Relaxed structures from a DFT study of these cases:
- the reaction In(OCH3)2* + CH3OH(g) → In(OCH3)3* + H* (on O) at a top In atom (originally bonded to 5 O) on bare bixbyite In2O3(111)
- the reaction In(OCH3)3* + 3 H* (on O) → In vacancy holding 3 H + In(OCH3)3(g) at a top In atom (originally bonded to 5 O) on bare bixbyite In2O3(111)
- the reaction In* + 3 CH3OH(g) → In vacancy holding 3 H + In(OCH3)3(g) at a top In atom (originally bonded to 5 O) on bare bixbyite In2O3(111)
- the etch reaction 1/2 In2O3(s) + 3 CH3OH(g) → In(OCH3)3(g) + 1.5 H2O(g) of bulk In2O3 (Ia-3)
- gaseous In(OCH3)3
- a top In atom (originally bonded to 5 O) carrying 2 OCH3 (the surface has 2 H on its O atoms) on bare bixbyite In2O3(111)
- a top In atom (originally bonded to 5 O) carrying 3 OCH3 (the surface has 3 H on its O atoms) on bare bixbyite In2O3(111)

They can include metastable forms and reference structures, such as a clean host or a free molecule. Learned potentials proposed many of the starting structures, and made any amorphous part.

A slab (C3H12In48O75), relaxed in r2SCAN+rVV10 with the first 40 atoms held:
138
Lattice="14.3236 0 0 -7.1618 12.4046 0 0 0 27.5" pbc="T T F"
O -0.072 6.263 6
O 1.769 9.211 6
O -1.705 9.331 6
O 3.417 6.011 6.369
O -3.668 6.436 6.37
O 0.243 12.359 6.369
O 10.505 0.03 6.508
O 8.788 2.981 6.468
O 1.933 3.287 6.508
O 5.347 3.3 6.468
O 7.343 6.12 6.468
O 9.039 9.083 6.508
In -0.003 8.268 6.784
In 6.966 1.944 6.857
In 9.152 5.06 6.857
In 5.36 5.396 6.857
In -1.804 5.543 6.966
In 3.259 8.071 6.965
In -1.463 11.191 6.966
In 10.611 2.016 7.104
In 3.6 2.203 7.105
In 1.517 5.307 7.093
In 7.267 8.181 7.105
In -3.327 8.433 7.094
In 1.802 11.065 7.093
In 0.326 2.225 7.333
In -5.4 11.005 7.333
In 5.066 11.575 7.333
O 1.904 0.682 7.372
O 12.775 1.308 7.37
O 6.798 10.41 7.373
O 5.116 0.781 7.595
O 11.085 4.04 7.595
O 5.277 7.579 7.595
O -0.346 4.232 7.854
O 3.665 9.989 7.854
O -3.326 10.585 7.854
O 1.596 7.308 8.069
O -1.633 7.364 8.07
O 0.03 10.133 8.069
O 7.306 2.154 8.919
O 5.448 5.088 8.948
O 8.82 5.164 8.952
O 10.539 1.83 9.232
O 3.454 2.354 9.217
O 7.475 8.206 9.243
O 1.948 4.857 9.369
O -3.924 8.298 9.378
O 1.988 11.637 9.353
O 0.294 1.986 9.486
O -5.603 11.167 9.485
O 5.274 11.678 9.479
In 5.38 1.242 9.73
In 12.574 1.36 9.81
In 10.522 3.991 9.765
In 5.558 7.101 9.796
In 6.844 10.213 9.829
In 2.046 0.862 9.881
In 7.189 4.134 9.913
In 0.02 4.152 9.961
In -3.596 10.336 9.971
In 3.562 10.312 9.967
In 1.754 6.896 10.129
In -2.058 7.451 10.118
In 0.301 10.475 10.12
In 8.739 1.143 10.176
In 3.83 4.232 10.203
In 8.951 6.984 10.199
O -0.328 6.287 10.473
O 1.845 8.995 10.493
O -1.575 9.543 10.498
O -1.922 3.417 10.583
O 5.168 9.018 10.585
O -3.252 12.369 10.602
O 10.836 5.888 10.72
O 6.864 0.054 10.776
O 5.586 3.078 10.776
O 3.765 6.391 10.821
O 8.88 3.237 11.026
O 7.101 6.062 10.984
O 12.648 1.012 11.898
H 6.223 2.576 11.87
O 7.099 10.573 11.882
O 1.707 1.035 11.969
O 0.35 4.101 12.093
O -3.867 10.07 12.098
O 3.477 10.643 12.086
O 9.16 0.761 12.257
O 3.423 3.906 12.263
O 9.165 7.46 12.382
In -0.393 6.08 12.614
O 1.475 6.967 12.568
O -1.951 7.598 12.602
In 2.065 9.074 12.636
In -1.769 9.694 12.627
O 0.355 10.276 12.658
O 6.586 2.282 12.81
In -1.463 3.002 12.757
In 10.653 6.024 12.841
In -3.867 12.207 12.806
In 5.315 9.56 12.865
In 7.143 0.08 12.978
In 11.037 0.119 12.955
In 3.505 6.126 13.006
In 8.586 9.484 12.98
In 7.297 6.324 13.087
In -0.006 0.033 13.151
In 8.744 2.804 13.156
In 1.767 2.919 13.17
O -1.99 4.952 13.429
O -1.915 11.641 13.426
O 8.905 4.904 13.509
O 5.458 5.446 13.541
O 3.761 8.206 13.459
O 6.905 8.337 13.589
O 10.915 2.297 13.747
In 4.973 3.405 13.733
O -5.484 11.357 13.943
O 5.379 11.472 13.939
O 0.007 2.035 13.966
O 3.47 1.728 14.069
O 2.592 4.673 14.482
O 8.11 1.23 14.609
H 11.016 2.44 14.697
H 7.404 1.659 15.137
C 3.361 1.363 15.468
O 5.97 2.968 15.474
H 2.522 0.675 15.594
H 1.206 5.788 15.58
C 2.07 5.122 15.723
H 4.288 0.891 15.792
H 3.196 2.26 16.069
H 1.738 4.276 16.332
H 2.828 5.676 16.288
H 5.811 4.837 16.394
C 5.806 3.763 16.624
H 4.866 3.54 17.153
H 6.627 3.568 17.323

A slab (C3H12In48O75), relaxed in r2SCAN+rVV10 with the first 40 atoms held:
138
Lattice="14.3236 0 0 -7.1618 12.4046 0 0 0 27.5" pbc="T T F"
O -0.072 6.263 6
O 1.769 9.211 6
O -1.705 9.331 6
O 3.417 6.011 6.369
O -3.668 6.436 6.37
O 0.243 12.359 6.369
O 10.505 0.03 6.508
O 8.788 2.981 6.468
O 1.933 3.287 6.508
O 5.347 3.3 6.468
O 7.343 6.12 6.468
O 9.039 9.083 6.508
In -0.003 8.268 6.784
In 6.966 1.944 6.857
In 9.152 5.06 6.857
In 5.36 5.396 6.857
In -1.804 5.543 6.966
In 3.259 8.071 6.965
In -1.463 11.191 6.966
In 10.611 2.016 7.104
In 3.6 2.203 7.105
In 1.517 5.307 7.093
In 7.267 8.181 7.105
In -3.327 8.433 7.094
In 1.802 11.065 7.093
In 0.326 2.225 7.333
In -5.4 11.005 7.333
In 5.066 11.575 7.333
O 1.904 0.682 7.372
O 12.775 1.308 7.37
O 6.798 10.41 7.373
O 5.116 0.781 7.595
O 11.085 4.04 7.595
O 5.277 7.579 7.595
O -0.346 4.232 7.854
O 3.665 9.989 7.854
O -3.326 10.585 7.854
O 1.596 7.308 8.069
O -1.633 7.364 8.07
O 0.03 10.133 8.069
O 7.298 2.16 8.916
O 8.813 5.16 8.946
O 5.446 5.092 8.95
O 10.534 1.815 9.222
O 3.453 2.355 9.219
O 7.477 8.211 9.245
O 1.982 11.638 9.34
O 1.943 4.858 9.385
O -3.927 8.304 9.392
O 0.308 1.986 9.485
O -5.596 11.165 9.483
O 5.285 11.675 9.471
In 5.391 1.262 9.719
In 12.574 1.372 9.793
In 10.518 3.975 9.77
In 5.555 7.109 9.801
In 6.847 10.218 9.82
In 2.044 0.859 9.861
In 7.187 4.131 9.926
In 0.005 4.151 9.972
In -3.594 10.337 9.966
In 3.568 10.341 9.979
In 1.751 6.904 10.132
In -2.061 7.447 10.124
In 0.298 10.48 10.117
In 8.73 1.142 10.172
In 3.83 4.236 10.207
In 8.954 6.961 10.175
O -0.327 6.292 10.474
O 1.859 9.01 10.49
O -1.598 9.558 10.501
O -1.928 3.412 10.572
O 5.188 9.037 10.609
O -3.246 12.376 10.58
O 10.837 5.879 10.713
O 6.83 0.044 10.758
O 5.58 3.084 10.791
O 3.767 6.395 10.828
O 8.876 3.233 11.013
O 7.097 6.068 10.979
O 12.714 0.973 11.838
H 6.304 2.575 11.902
O 7.186 10.591 11.884
O 1.723 0.951 11.989
O 0.308 4.081 12.1
O -3.903 10.149 12.144
O 3.498 10.679 12.107
O 9.107 0.686 12.212
O 3.418 3.881 12.272
O 9.185 7.434 12.346
O 1.474 6.987 12.547
In -0.386 6.079 12.615
O -1.962 7.613 12.575
In 2.081 9.099 12.63
In -1.756 9.69 12.629
O 0.347 10.264 12.646
In -3.762 12.28 12.734
O 6.643 2.301 12.833
In -1.557 2.989 12.825
In 10.655 5.985 12.84
In 8.591 9.393 12.884
In 5.309 9.579 12.874
In 7.171 0.08 12.969
In 14.267 0.075 13.038
In 11.047 0.205 12.981
In 3.489 6.133 13.009
In 7.295 6.288 13.079
In 8.909 2.753 13.172
In 1.741 2.945 13.174
O -1.9 11.639 13.438
O 8.901 4.905 13.495
O -1.969 4.997 13.459
O 5.441 5.449 13.529
O 3.764 8.214 13.462
O 10.926 2.259 13.558
O 6.916 8.328 13.571
In 4.997 3.397 13.708
O 5.428 11.471 13.913
O 0.028 2.008 13.956
O 3.464 1.711 14.068
O -5.488 11.308 14.052
O 2.484 4.714 14.441
O 8.122 1.165 14.611
H -5.5 11.342 15.014
H 7.421 1.568 15.154
C 3.304 1.355 15.462
H 1.131 5.926 15.474
H 2.26 1.081 15.648
O 5.763 2.985 15.563
H 3.968 0.522 15.707
C 1.902 5.161 15.655
H 7.325 4.374 15.75
H 3.581 2.199 16.09
H 1.426 4.33 16.183
C 6.414 4.022 16.262
H 2.658 5.601 16.314
H 5.771 4.898 16.419
H 6.718 3.648 17.247

A slab (C3H12In48O75), relaxed in r2SCAN+rVV10 with the first 40 atoms held:
138
Lattice="14.3236 0 0 -7.1618 12.4046 0 0 0 27.5" pbc="T T F"
O -0.072 6.263 6
O 1.769 9.211 6
O -1.705 9.331 6
O 3.417 6.011 6.369
O -3.668 6.436 6.37
O 0.243 12.359 6.369
O 10.505 0.03 6.508
O 8.788 2.981 6.468
O 1.933 3.287 6.508
O 5.347 3.3 6.468
O 7.343 6.12 6.468
O 9.039 9.083 6.508
In -0.003 8.268 6.784
In 6.966 1.944 6.857
In 9.152 5.06 6.857
In 5.36 5.396 6.857
In -1.804 5.543 6.966
In 3.259 8.071 6.965
In -1.463 11.191 6.966
In 10.611 2.016 7.104
In 3.6 2.203 7.105
In 1.517 5.307 7.093
In 7.267 8.181 7.105
In -3.327 8.433 7.094
In 1.802 11.065 7.093
In 0.326 2.225 7.333
In -5.4 11.005 7.333
In 5.066 11.575 7.333
O 1.904 0.682 7.372
O 12.775 1.308 7.37
O 6.798 10.41 7.373
O 5.116 0.781 7.595
O 11.085 4.04 7.595
O 5.277 7.579 7.595
O -0.346 4.232 7.854
O 3.665 9.989 7.854
O -3.326 10.585 7.854
O 1.596 7.308 8.069
O -1.633 7.364 8.07
O 0.03 10.133 8.069
O 7.298 2.168 8.928
O 5.455 5.084 8.95
O 8.807 5.153 8.955
O 10.529 1.821 9.239
O 3.454 2.368 9.218
O 7.478 8.203 9.23
O 1.941 4.854 9.395
O -3.926 8.298 9.365
O 1.975 11.634 9.356
O 0.309 1.995 9.485
O -5.611 11.177 9.478
O 5.276 11.681 9.474
In 5.368 1.271 9.723
In 10.503 3.994 9.746
In 12.583 1.361 9.791
In 5.568 7.105 9.787
In 6.842 10.202 9.793
In 2.052 0.859 9.878
In 0.012 4.147 9.964
In 7.176 4.128 9.963
In -3.598 10.343 9.978
In 3.563 10.325 9.967
In 1.757 6.898 10.13
In -2.059 7.446 10.112
In 0.295 10.467 10.136
In 8.72 1.13 10.195
In 3.846 4.242 10.208
In 8.956 6.985 10.187
O -1.941 3.419 10.548
O -0.325 6.264 10.491
O 1.87 8.989 10.484
O -1.583 9.527 10.485
O 5.17 9.023 10.577
O -3.271 12.382 10.599
O 6.814 0.059 10.744
O 10.839 5.884 10.718
O 5.587 3.096 10.841
O 3.779 6.408 10.805
O 8.88 3.235 11.036
O 7.111 6.08 10.979
O 7.139 10.522 11.838
O 12.795 1.01 11.87
O 1.693 1.068 11.991
H 5.386 2.202 11.976
O 0.242 4.021 12.149
O -3.845 10.108 12.09
O 3.504 10.685 12.083
O 9.058 0.712 12.278
O 3.304 3.988 12.253
O 9.177 7.497 12.35
In -0.385 6.084 12.629
O 1.483 6.967 12.57
O -1.95 7.587 12.587
In 2.065 9.117 12.62
In -1.777 9.664 12.627
O 0.34 10.283 12.557
In -1.652 3.035 12.722
O 5.212 1.63 12.802
In 10.673 6.091 12.843
In 5.333 9.571 12.849
In 6.952 0.163 12.915
In 11.063 0.185 12.937
In -3.731 12.335 12.87
In 3.554 6.189 12.978
In 8.64 9.5 12.972
In 7.186 12.346 13.022
In 1.728 2.915 13.076
In 9.05 2.858 13.138
In 7.311 6.335 13.078
O -1.988 4.999 13.458
O 8.954 4.965 13.497
O 5.485 5.404 13.484
O 3.76 8.25 13.455
O 10.971 2.219 13.618
O 6.929 8.352 13.59
O -1.914 11.484 13.596
In 4.706 3.451 13.883
O -5.441 11.407 13.9
O 5.429 11.482 13.895
O -0.071 2.027 14.067
O 7.673 1.716 14.25
O 3.074 1.84 14.357
O 2.878 4.786 14.587
H 6.968 2.159 14.812
H -0.21 2.003 15.02
O 5.798 3 15.561
C 2.736 1.55 15.719
H 2.114 0.651 15.756
H 7.353 4.373 15.823
C 2.767 5.274 15.919
H 1.743 5.608 16.124
H 3.439 6.123 16.087
H 2.2 2.39 16.174
H 3.655 1.383 16.284
C 6.417 4.039 16.296
H 5.772 4.919 16.4
H 3.026 4.494 16.642
H 6.66 3.671 17.298

A slab (C3H12In48O75), relaxed in r2SCAN+rVV10 with the first 40 atoms held:
138
Lattice="14.3236 0 0 -7.1618 12.4046 0 0 0 27.5" pbc="T T F"
O -0.072 6.263 6
O 1.769 9.211 6
O -1.705 9.331 6
O 3.417 6.011 6.369
O -3.668 6.436 6.37
O 0.243 12.359 6.369
O 10.505 0.03 6.508
O 8.788 2.981 6.468
O 1.933 3.287 6.508
O 5.347 3.3 6.468
O 7.343 6.12 6.468
O 9.039 9.083 6.508
In -0.003 8.268 6.784
In 6.966 1.944 6.857
In 9.152 5.06 6.857
In 5.36 5.396 6.857
In -1.804 5.543 6.966
In 3.259 8.071 6.965
In -1.463 11.191 6.966
In 10.611 2.016 7.104
In 3.6 2.203 7.105
In 1.517 5.307 7.093
In 7.267 8.181 7.105
In -3.327 8.433 7.094
In 1.802 11.065 7.093
In 0.326 2.225 7.333
In -5.4 11.005 7.333
In 5.066 11.575 7.333
O 1.904 0.682 7.372
O 12.775 1.308 7.37
O 6.798 10.41 7.373
O 5.116 0.781 7.595
O 11.085 4.04 7.595
O 5.277 7.579 7.595
O -0.346 4.232 7.854
O 3.665 9.989 7.854
O -3.326 10.585 7.854
O 1.596 7.308 8.069
O -1.633 7.364 8.07
O 0.03 10.133 8.069
O 7.299 2.168 8.927
O 5.455 5.085 8.949
O 8.808 5.153 8.955
O 10.53 1.821 9.239
O 3.454 2.368 9.218
O 7.477 8.203 9.23
O 1.941 4.854 9.395
O -3.926 8.299 9.365
O 1.975 11.634 9.356
O 0.308 1.995 9.484
O -5.612 11.177 9.478
O 5.276 11.681 9.474
In 5.368 1.271 9.723
In 10.503 3.994 9.746
In 12.583 1.361 9.791
In 5.568 7.105 9.787
In 6.842 10.202 9.793
In 2.051 0.859 9.879
In 0.012 4.147 9.964
In 7.177 4.128 9.962
In -3.598 10.343 9.979
In 3.563 10.325 9.967
In 1.757 6.898 10.13
In -2.06 7.446 10.112
In 0.296 10.467 10.136
In 8.72 1.13 10.195
In 3.846 4.242 10.207
In 8.956 6.985 10.187
O -1.941 3.419 10.548
O -0.325 6.263 10.49
O 1.87 8.989 10.484
O -1.583 9.527 10.484
O 5.17 9.023 10.577
O -3.271 12.382 10.6
O 6.815 0.058 10.743
O 10.839 5.884 10.718
O 5.588 3.097 10.84
O 3.779 6.407 10.805
O 8.88 3.235 11.036
O 7.111 6.08 10.979
O 7.138 10.521 11.838
O 12.795 1.01 11.87
O 1.692 1.07 11.992
H 5.393 2.204 11.974
O 0.242 4.022 12.15
O -3.845 10.108 12.09
O 3.503 10.685 12.083
O 9.058 0.712 12.277
O 3.307 3.985 12.25
O 9.177 7.496 12.351
In -0.385 6.084 12.628
O 1.483 6.966 12.569
O -1.95 7.587 12.587
In 2.065 9.117 12.62
In -1.777 9.664 12.627
O 0.34 10.282 12.557
In -1.652 3.034 12.722
O 5.219 1.631 12.801
In 10.673 6.09 12.843
In 5.333 9.57 12.849
In 6.953 0.162 12.916
In 11.063 0.184 12.937
In -3.733 12.335 12.872
In 3.552 6.187 12.977
In 8.639 9.499 12.972
In 7.186 12.347 13.022
In 1.729 2.917 13.08
In 9.05 2.857 13.138
In 7.31 6.334 13.078
O -1.989 4.999 13.458
O 8.953 4.964 13.498
O 5.483 5.405 13.486
O 3.759 8.249 13.454
O 10.971 2.219 13.618
O 6.928 8.351 13.59
O -1.914 11.485 13.595
In 4.708 3.449 13.88
O -5.442 11.406 13.901
O 5.429 11.482 13.895
O -0.07 2.028 14.068
O 7.677 1.713 14.253
O 3.078 1.831 14.351
O 2.868 4.776 14.58
H 6.972 2.157 14.814
H -0.211 2.003 15.02
O 5.795 2.999 15.561
C 2.746 1.538 15.714
H 2.112 0.649 15.752
H 7.335 4.39 15.822
C 2.745 5.26 15.913
H 1.71 5.554 16.125
H 3.385 6.135 16.077
H 2.225 2.383 16.176
H 3.667 1.357 16.272
C 6.409 4.038 16.3
H 5.754 4.908 16.421
H 3.039 4.493 16.636
H 6.666 3.662 17.296

A slab (C3H12In48O75), relaxed in r2SCAN+rVV10 with the first 40 atoms held:
138
Lattice="14.3236 0 0 -7.1618 12.4046 0 0 0 27.5" pbc="T T F"
O -0.072 6.263 6
O 1.769 9.211 6
O -1.705 9.331 6
O 3.417 6.011 6.369
O -3.668 6.436 6.37
O 0.243 12.359 6.369
O 10.505 0.03 6.508
O 8.788 2.981 6.468
O 1.933 3.287 6.508
O 5.347 3.3 6.468
O 7.343 6.12 6.468
O 9.039 9.083 6.508
In -0.003 8.268 6.784
In 6.966 1.944 6.857
In 9.152 5.06 6.857
In 5.36 5.396 6.857
In -1.804 5.543 6.966
In 3.259 8.071 6.965
In -1.463 11.191 6.966
In 10.611 2.016 7.104
In 3.6 2.203 7.105
In 1.517 5.307 7.093
In 7.267 8.181 7.105
In -3.327 8.433 7.094
In 1.802 11.065 7.093
In 0.326 2.225 7.333
In -5.4 11.005 7.333
In 5.066 11.575 7.333
O 1.904 0.682 7.372
O 12.775 1.308 7.37
O 6.798 10.41 7.373
O 5.116 0.781 7.595
O 11.085 4.04 7.595
O 5.277 7.579 7.595
O -0.346 4.232 7.854
O 3.665 9.989 7.854
O -3.326 10.585 7.854
O 1.596 7.308 8.069
O -1.633 7.364 8.07
O 0.03 10.133 8.069
O 8.807 5.165 8.936
O 7.207 2.219 8.953
O 5.446 5.02 8.977
O 10.524 1.826 9.224
O 3.538 2.377 9.24
O 7.473 8.233 9.228
O -3.923 8.306 9.35
O 1.982 11.646 9.336
O 1.914 4.849 9.352
O 0.28 1.971 9.486
O -5.6 11.176 9.492
O 5.282 11.681 9.47
In 10.546 4.014 9.732
In 5.392 1.283 9.818
In 5.551 7.1 9.78
In 6.85 10.225 9.807
In 2.058 0.884 9.854
In 12.551 1.34 9.89
In -0.009 4.128 9.984
In 7.161 4.15 10.005
In -3.589 10.34 9.953
In 3.574 10.357 9.967
In 8.697 1.162 10.105
In 1.732 6.906 10.128
In 8.965 6.99 10.144
In -2.054 7.446 10.107
In 0.306 10.442 10.109
In 3.796 4.272 10.176
O -0.344 6.268 10.473
O 1.917 9.016 10.465
O -1.598 9.533 10.458
O 12.371 3.371 10.619
O 5.178 9.022 10.566
O -3.255 12.378 10.586
O 10.84 5.905 10.707
O 6.858 0.028 10.756
O 3.753 6.422 10.765
O 7.134 6.116 10.925
O 8.898 3.31 10.953
O 5.694 3.011 11.157
O 1.724 1.073 11.927
O 7.048 10.597 11.887
O 12.624 0.891 11.975
O 0.283 4.062 12.108
O -3.852 10.108 12.088
O 3.575 10.697 12.111
O 9.06 0.874 12.152
O 3.334 3.953 12.174
O 9.17 7.538 12.328
O 1.472 6.994 12.483
O 0.34 10.163 12.472
In -0.373 6.049 12.626
O -1.944 7.605 12.597
In 2.111 9.098 12.616
In -1.778 9.685 12.588
In 10.692 6.121 12.831
In 5.317 9.482 12.757
In -3.817 12.237 12.757
In -1.564 2.96 12.882
In 0.162 12.298 12.932
In 0.063 0.104 13.017
In 9.075 2.951 13.002
In 3.454 6.094 12.988
In 7.329 6.4 13.025
In 8.593 9.53 12.959
In 10.853 0.174 13.116
In 1.756 2.98 13.208
In 5.165 3.366 13.226
O 5.497 5.479 13.176
O -2.003 4.986 13.435
O 3.772 8.191 13.443
O -1.816 11.642 13.389
O 8.941 5.013 13.472
O 6.919 8.388 13.613
O 10.898 2.245 13.696
O 7.128 2.138 13.784
O 3.582 1.709 13.905
O -5.478 11.399 13.892
O 0.026 2.007 13.973
O 5.406 11.435 14.069
O 1.896 11.862 14.301
O 2.317 4.815 14.42
H 3.019 4.477 15.014
H 5.484 11.337 15.024
C 7.284 2.073 15.232
H 1.858 11.599 15.225
C 3.523 1.263 15.289
O 4.826 3.744 15.259
H 2.596 0.703 15.443
H 4.368 0.598 15.489
H 8.124 1.415 15.47
H 7.481 3.068 15.632
H 6.368 1.7 15.687
H 6.509 4.937 15.668
H 3.58 2.125 15.946
H 4.957 5.74 15.863
C 5.462 4.768 15.971
H 5.475 4.512 17.04

A slab (C3H12In48O75), relaxed in r2SCAN+rVV10 with the first 40 atoms held:
138
Lattice="14.3236 0 0 -7.1618 12.4046 0 0 0 27.5" pbc="T T F"
O -0.072 6.263 6
O 1.769 9.211 6
O -1.705 9.331 6
O 3.417 6.011 6.369
O -3.668 6.436 6.37
O 0.243 12.359 6.369
O 10.505 0.03 6.508
O 8.788 2.981 6.468
O 1.933 3.287 6.508
O 5.347 3.3 6.468
O 7.343 6.12 6.468
O 9.039 9.083 6.508
In -0.003 8.268 6.784
In 6.966 1.944 6.857
In 9.152 5.06 6.857
In 5.36 5.396 6.857
In -1.804 5.543 6.966
In 3.259 8.071 6.965
In -1.463 11.191 6.966
In 10.611 2.016 7.104
In 3.6 2.203 7.105
In 1.517 5.307 7.093
In 7.267 8.181 7.105
In -3.327 8.433 7.094
In 1.802 11.065 7.093
In 0.326 2.225 7.333
In -5.4 11.005 7.333
In 5.066 11.575 7.333
O 1.904 0.682 7.372
O 12.775 1.308 7.37
O 6.798 10.41 7.373
O 5.116 0.781 7.595
O 11.085 4.04 7.595
O 5.277 7.579 7.595
O -0.346 4.232 7.854
O 3.665 9.989 7.854
O -3.326 10.585 7.854
O 1.596 7.308 8.069
O -1.633 7.364 8.07
O 0.03 10.133 8.069
O 8.783 5.177 8.936
O 7.223 2.191 8.951
O 5.43 5.03 8.957
O 10.531 1.838 9.233
O 3.529 2.365 9.243
O 7.44 8.189 9.239
O 1.916 4.85 9.347
O -3.923 8.311 9.302
O 1.988 11.642 9.353
O 0.296 1.97 9.493
O -5.602 11.178 9.495
O 5.309 11.664 9.487
In 5.398 1.222 9.768
In 10.569 4.044 9.758
In 5.533 7.126 9.79
In 2.05 0.872 9.888
In 12.558 1.331 9.911
In 7.165 4.138 9.94
In 6.883 10.206 9.918
In -0.017 4.12 9.971
In -3.606 10.326 9.96
In 3.593 10.357 9.986
In 8.728 1.159 10.144
In 3.787 4.271 10.12
In 1.707 6.905 10.11
In 8.968 6.98 10.092
In -2.07 7.451 10.113
In 0.31 10.436 10.108
O -0.335 6.253 10.431
O -1.598 9.563 10.447
O 1.91 8.994 10.455
O -1.938 3.383 10.614
O 5.182 9.031 10.634
O -3.253 12.376 10.59
O 10.833 5.922 10.746
O 6.88 0.033 10.778
O 3.744 6.399 10.796
O 8.888 3.323 10.94
O 5.66 3.007 11.04
O 6.94 5.997 11.013
O 12.66 0.943 11.977
O 1.785 1.086 11.991
O 7.186 10.505 11.98
O 0.307 4.07 12.097
O 9.046 7.564 12.085
O -3.838 10.112 12.093
O 3.482 10.686 12.122
O 9.072 0.919 12.216
O 3.378 4.017 12.195
O 1.425 6.992 12.511
O -1.895 7.632 12.46
O 0.343 10.137 12.516
In -0.433 6.041 12.57
In 2.133 9.076 12.594
In -1.791 9.701 12.594
In -3.829 12.195 12.779
In -1.567 2.975 12.89
In 3.345 6.102 12.949
In 5.363 9.58 12.9
In 0.211 12.254 12.944
In 9.153 3.012 12.982
In 5.177 3.216 13.016
In -3.658 6.376 12.979
In 7.421 6.444 12.987
In 14.304 0.007 13.189
In 10.925 0.144 13.212
In 1.733 2.935 13.161
In 8.731 9.423 13.199
O -2.046 5.029 13.415
O 3.799 8.119 13.436
O -1.803 11.691 13.393
O 8.94 5.059 13.498
O 10.92 2.265 13.726
O 5.495 5.284 13.736
O 6.901 8.301 13.721
O 7.045 2.362 13.773
O 3.745 1.863 13.927
O 0.04 2.023 14.001
O -5.416 11.423 13.982
O 5.389 11.423 14.011
O -4.162 8.072 14.348
O 2.408 4.723 14.418
O 1.812 12.046 14.414
C 7.235 2.421 15.21
H 1.894 5.041 15.166
C 5.494 5.552 15.166
H 1.763 11.516 15.215
C 3.75 1.51 15.327
H 5.393 6.629 15.314
H -4.163 8.006 15.307
H 4.591 0.846 15.54
H 7.932 1.631 15.505
H 7.657 3.39 15.494
H 2.823 0.977 15.556
H 4.657 5.036 15.641
H 6.434 5.218 15.612
H 6.292 2.276 15.74
H 3.807 2.41 15.944
